Relaxed point defects in YSc3O6 (Ia-3)

Each is one defect in a periodic cell, named by the atoms that it adds and removes. Nearby atoms may have rearranged, and its site needn't be the most stable one. Unless it was free, the lattice is the bulk crystal's, which may come from another functional.

Mg in place of one Sc atom (MgO48Sc23Y8, charge -1), relaxed in r2SCAN:
80
Lattice="0 0 -10.0318 0 10.0318 0 10.0318 0 0" pbc="T T T"
Y 0.024 0.005 -10.008
Sc 7.518 2.192 -10.03
Sc 2.525 2.798 -10.012
Y -0.001 5.006 -10.029
Y 5.017 5.021 -10.029
Sc 7.523 7.215 -10.028
Sc 2.506 7.845 -10.007
Y 4.988 10.027 -10.001
O 3.542 1.341 -9.01
O 6.503 3.693 -9.017
O 1.489 6.322 -9.016
O 8.542 8.713 -9.016
O 9.008 1.487 -8.707
O 1.026 3.525 -8.709
O 6.052 6.491 -8.706
O 4.012 8.498 -8.733
O 1.324 8.99 -8.556
O 6.343 1.019 -8.545
O 3.694 4.008 -8.547
O 8.717 6.039 -8.549
Sc 4.989 2.488 -7.834
Sc 0.024 7.538 -7.841
Sc 2.198 5.014 -7.525
Sc 7.218 5.016 -7.525
Mg 2.772 10.025 -7.527
Sc 7.833 10.031 -7.526
Sc 0.024 2.491 -7.211
Sc 4.989 7.54 -7.217
O 1.327 1.041 -6.498
O 8.717 3.991 -6.499
O 3.692 6.022 -6.503
O 6.341 9.012 -6.507
O 4.015 1.537 -6.314
O 6.053 3.542 -6.347
O 1.025 6.506 -6.341
O 9.006 8.542 -6.344
O 8.542 1.316 -6.036
O 1.488 3.708 -6.034
O 6.502 6.338 -6.033
O 3.542 8.691 -6.04
Y 4.988 0.005 -5.049
Sc 2.507 2.187 -5.045
Sc 7.522 2.813 -5.024
Y 5.014 5.009 -5.023
Y 10.031 5.023 -5.019
Sc 2.524 7.233 -5.037
Sc 7.516 7.838 -5.019
Y 0.026 10.026 -5.044
O 6.492 1.322 -3.995
O 3.528 3.692 -3.99
O 8.541 6.34 -3.993
O 1.483 8.705 -3.99
O 1.015 1.477 -3.692
O 9.008 3.531 -3.696
O 3.995 6.498 -3.697
O 6.031 8.556 -3.699
O 3.688 1.016 -3.528
O 6.334 3.99 -3.53
O 1.318 6.04 -3.527
O 8.707 9.015 -3.54
Sc 5.008 2.497 -2.817
Sc 0 7.531 -2.818
Sc 2.193 0 -2.509
Sc 7.208 0 -2.509
Sc 2.813 5.014 -2.509
Sc 7.828 5.014 -2.511
Sc -0.001 2.497 -2.201
Sc 5.008 7.534 -2.201
O 8.707 1.015 -1.478
O 1.316 3.99 -1.494
O 6.335 6.041 -1.492
O 3.687 9.014 -1.487
O 6.031 1.477 -1.319
O 3.994 3.531 -1.321
O 9.009 6.494 -1.324
O 1.013 8.552 -1.327
O 1.484 1.325 -1.026
O 8.542 3.69 -1.027
O 3.529 6.338 -1.027
O 6.493 8.707 -1.022

Mg in place of one Sc atom (MgO48Sc23Y8, charge +1), relaxed in r2SCAN:
80
Lattice="0 0 -10.0318 0 10.0318 0 10.0318 0 0" pbc="T T T"
Y 5.012 0.005 -10.021
Sc 2.531 2.81 -10.021
Sc 7.524 7.23 -10.03
O 3.569 1.357 -9.028
O 6.492 3.685 -9.001
O 1.446 6.509 -8.972
O 8.591 8.704 -8.998
O 8.969 1.514 -8.748
O 1.01 3.589 -8.725
O 6.033 6.513 -8.721
O 3.913 8.545 -8.733
O 3.679 4.025 -8.558
O 6.328 1.019 -8.529
O 8.706 6.03 -8.533
O 1.119 9.465 -8.036
Sc 4.98 2.5 -7.827
Sc 9.952 7.486 -7.753
Mg 3.042 -0.001 -7.526
Sc 7.826 0 -7.525
Sc 2.185 5.016 -7.525
Sc 7.193 5.016 -7.525
Sc 9.951 2.546 -7.294
Sc 4.979 7.531 -7.222
O 1.118 0.559 -7.016
O 8.705 4.001 -6.517
O 3.678 6.006 -6.491
O 6.327 9.013 -6.523
O 3.912 1.487 -6.315
O 6.033 3.519 -6.329
O 1.009 6.442 -6.324
O 8.969 8.519 -6.3
O 8.593 1.328 -6.05
O 1.447 3.521 -6.077
O 6.492 6.347 -6.049
O 3.57 8.674 -6.02
Sc 7.525 2.802 -5.02
Y 0.026 4.961 -4.991
Y 5.045 5.032 -5.016
Sc 2.531 7.22 -5.027
Sc 7.513 7.812 -5.008
Y 5.012 10.028 -5.029
Y 10.02 9.989 -5.002
Sc 2.615 2.262 -4.912
O 6.519 1.316 -3.997
O 3.555 3.721 -3.981
O 8.572 6.323 -4.001
O 1.487 8.706 -3.967
O 1.05 1.482 -3.777
O 9.009 3.503 -3.692
O 4.004 6.504 -3.694
O 6.055 8.557 -3.697
O 3.725 1.041 -3.492
O 6.355 3.992 -3.526
O 1.332 6.03 -3.518
O 8.729 9.005 -3.525
Sc 5.066 2.506 -2.788
Sc 0.015 7.514 -2.809
Sc 2.218 0.001 -2.509
Sc 7.223 0 -2.509
Sc 2.828 5.015 -2.508
Sc 7.848 5.016 -2.51
Sc 0.014 2.518 -2.207
Sc 5.066 7.526 -2.229
O 8.728 1.026 -1.492
O 1.332 4.002 -1.5
O 6.355 6.04 -1.493
O 3.724 8.99 -1.523
O 6.055 1.477 -1.32
O 4.004 3.526 -1.323
O 9.008 6.527 -1.326
O 1.05 8.55 -1.238
O 1.487 1.326 -1.05
O 8.571 3.708 -1.018
O 3.555 6.31 -1.036
O 6.519 8.717 -1.019
Sc 2.616 7.769 -0.104
Y 10.018 0.045 -0.014
Sc 7.513 2.22 -0.009
Y 5.046 4.999 -0.002
Y 0.025 5.067 -0.026

Mg in place of one Sc atom (MgO48Sc23Y8, atomic moments summing to 0.9 μB), relaxed in r2SCAN:
80
Lattice="0 0 -10.0318 0 10.0318 0 10.0318 0 0" pbc="T T T"
Y 0.022 0.01 -10.016
Y 4.992 0.002 -10.012
Sc 2.516 2.798 -10.022
O 3.526 1.328 -8.993
O 6.498 3.695 -9.015
O 1.482 6.32 -9.019
O 8.546 8.716 -9.019
O 9.004 1.49 -8.711
O 1.024 3.524 -8.714
O 6.045 6.507 -8.716
O 3.996 8.473 -8.743
O 1.334 8.984 -8.551
O 6.336 1.021 -8.547
O 3.693 3.997 -8.544
O 8.707 6.039 -8.549
Sc 4.996 2.493 -7.832
Sc 0.014 7.529 -7.839
Mg 2.756 0.007 -7.525
Sc 2.194 5.009 -7.529
Sc 7.215 5.01 -7.526
Sc 7.828 10.03 -7.53
Sc 0.014 2.497 -7.217
Sc 5.001 7.528 -7.216
O 1.325 1.046 -6.506
O 8.707 3.989 -6.506
O 3.693 6.028 -6.514
O 6.335 9.005 -6.513
O 4.002 1.548 -6.309
O 6.045 3.527 -6.343
O 1.024 6.503 -6.346
O 9.004 8.537 -6.348
O 3.526 8.699 -6.068
O 8.542 1.312 -6.041
O 1.483 3.707 -6.04
O 6.498 6.331 -6.041
Y 4.992 0 -5.048
Sc 2.496 2.198 -5.03
Sc 7.52 2.803 -5.019
Y 5.01 5.004 -5.018
Y 10.023 5.019 -5.018
Sc 2.515 7.227 -5.033
Sc 7.515 7.835 -5.017
Y 0.02 10.024 -5.043
O 6.488 1.317 -4.001
O 3.52 3.692 -3.991
O 8.534 6.337 -3.996
O 1.493 8.708 -3.999
O 1.012 1.474 -3.693
O 9.003 3.525 -3.701
O 3.99 6.501 -3.706
O 6.027 8.552 -3.703
O 3.687 1.014 -3.534
O 6.33 3.986 -3.531
O 1.312 6.042 -3.534
O 8.708 9.01 -3.544
Sc 5.006 2.497 -2.817
Sc 10.023 7.527 -2.819
Sc 2.196 0 -2.513
Sc 2.802 5.009 -2.513
Sc 7.823 5.011 -2.514
Sc 7.209 10.028 -2.513
Sc 10.025 2.499 -2.207
Sc 5.009 7.528 -2.209
O 8.707 1.013 -1.481
O 1.309 3.987 -1.497
O 6.332 6.041 -1.495
O 3.687 9.009 -1.487
O 6.028 1.475 -1.322
O 3.989 3.525 -1.321
O 9.003 6.497 -1.327
O 1.01 8.552 -1.332
O 1.492 1.32 -1.027
O 8.534 3.687 -1.031
O 3.522 6.331 -1.035
O 6.489 8.711 -1.023
Sc 7.516 2.192 -0.005
Y 5.012 5.015 -0.008
Y 10.021 5.001 -0.008
Sc 7.524 7.224 -0.013
Sc 2.493 7.822 -0.01
